Relaxed structures: GaSb/Hg0.4375Mg0.5625Se on ZnTe(110)

Each layer is strained to the substrate's lattice, and an alloy is one quasirandom cell.

A superlattice of the two layers (Ga32Hg14Mg18Sb32Se32), relaxed in r2SCAN:
128
Lattice="8.6083 0 0 0 12.174 0 0 0 34.1991" pbc="T T T"
Sb 6.456 4.642 1.016
Sb 2.151 4.665 1.014
Sb 6.456 10.727 1.01
Ga 4.365 0.131 1.108
Ga 8.547 0.131 1.106
Ga 4.312 6.164 1.08
Ga 8.599 6.165 1.083
Sb 2.152 10.875 1.202
Sb 4.308 1.732 3.215
Sb 8.601 1.733 3.215
Ga 2.151 3.268 3.231
Ga 6.454 3.272 3.249
Sb 4.314 7.789 3.186
Sb 8.594 7.79 3.185
Ga 6.453 9.344 3.245
Ga 2.15 9.293 3.304
Ga 4.303 0.187 5.365
Ga 8.607 0.187 5.367
Sb 2.151 4.754 5.412
Sb 6.454 4.761 5.423
Ga -0.001 6.281 5.361
Ga 4.302 6.284 5.367
Sb 2.151 10.833 5.442
Sb 6.454 10.836 5.418
Sb 4.3 1.712 7.532
Sb 8.605 1.714 7.535
Sb 4.301 7.795 7.547
Sb 8.605 7.799 7.534
Ga 2.149 3.242 7.579
Ga 6.451 3.241 7.582
Ga 2.15 9.322 7.605
Ga 6.452 9.324 7.585
Ga 4.303 0.198 9.692
Ga 8.605 0.201 9.698
Sb 2.149 4.757 9.748
Ga 4.303 6.284 9.717
Ga 8.605 6.282 9.693
Sb 6.455 10.846 9.749
Sb 6.454 4.754 9.753
Sb 2.149 10.849 9.759
Sb 4.301 1.723 11.849
Sb 8.604 1.712 11.867
Ga 2.146 3.245 11.923
Ga 6.454 3.245 11.932
Sb 4.302 7.809 11.879
Sb 8.604 7.807 11.85
Ga 2.148 9.333 11.928
Ga 6.453 9.336 11.926
Ga 4.301 0.196 13.988
Ga 8.606 0.19 14.02
Ga 8.607 6.292 14.002
Sb 2.162 4.786 14.083
Sb 6.442 4.788 14.094
Ga 4.302 6.342 14.068
Sb 2.156 10.843 14.109
Sb 6.447 10.845 14.111
Sb 0.002 1.74 16.145
Sb 4.298 1.716 16.131
Sb 8.606 7.842 16.12
Ga 2.16 3.233 16.235
Ga 6.444 3.22 16.236
Sb 4.3 7.683 16.322
Ga 2.212 9.267 16.252
Ga 6.391 9.261 16.251
Hg 4.323 0.02 18.229
Hg 8.598 0.016 18.22
Hg 8.586 6.12 18.185
Se 2.164 4.429 18.377
Se 6.431 4.386 18.41
Se 2.155 10.526 18.357
Se 6.459 10.494 18.374
Mg 4.31 5.869 18.476
Mg 6.477 2.853 20.525
Hg 2.146 8.887 20.479
Hg 6.469 8.898 20.542
Se 4.404 1.34 20.603
Se 8.539 1.333 20.606
Hg 2.164 2.784 20.564
Se 0.003 7.326 20.612
Se 4.307 7.305 20.583
Se 6.457 4.38 22.603
Se 2.162 10.584 22.572
Mg 4.325 11.969 22.639
Mg 8.596 11.966 22.649
Se 2.164 4.443 22.703
Mg 4.326 5.842 22.683
Mg 8.6 5.812 22.667
Se 6.456 10.525 22.693
Se 4.305 1.41 24.642
Hg 2.17 8.89 24.645
Se 8.602 1.422 24.65
Mg 2.154 2.825 24.694
Mg 6.449 2.845 24.673
Se 4.387 7.37 24.745
Se 8.54 7.416 24.668
Mg 6.447 8.913 24.686
Se 2.217 4.366 26.747
Se 6.358 4.297 26.794
Hg 8.573 5.826 26.821
Mg 4.311 5.874 26.83
Se 6.461 10.416 26.764
Se 2.159 10.471 26.81
Hg 4.326 12.033 26.822
Hg 8.599 12.031 26.824
Hg 2.174 2.847 28.933
Mg 6.459 2.882 28.917
Hg 2.164 8.887 28.947
Hg 6.445 8.896 28.937
Se 4.397 1.348 29.047
Se 8.54 1.372 29.035
Se 0 7.323 29.037
Se 4.304 7.278 28.978
Se 6.456 4.387 31.004
Se 2.153 10.577 31.012
Mg 8.606 11.947 31.048
Se 2.157 4.43 31.113
Mg 4.312 5.838 31.101
Mg 8.604 5.822 31.116
Se 6.458 10.521 31.081
Mg 4.31 11.939 31.065
Se 4.31 1.38 33.134
Se 8.603 1.377 33.128
Mg 2.152 2.827 33.096
Mg 6.457 2.852 33.053
Se 4.33 7.446 33.134
Se 8.584 7.442 33.139
Mg 6.459 8.905 33.065
Hg 2.149 9.136 33.345
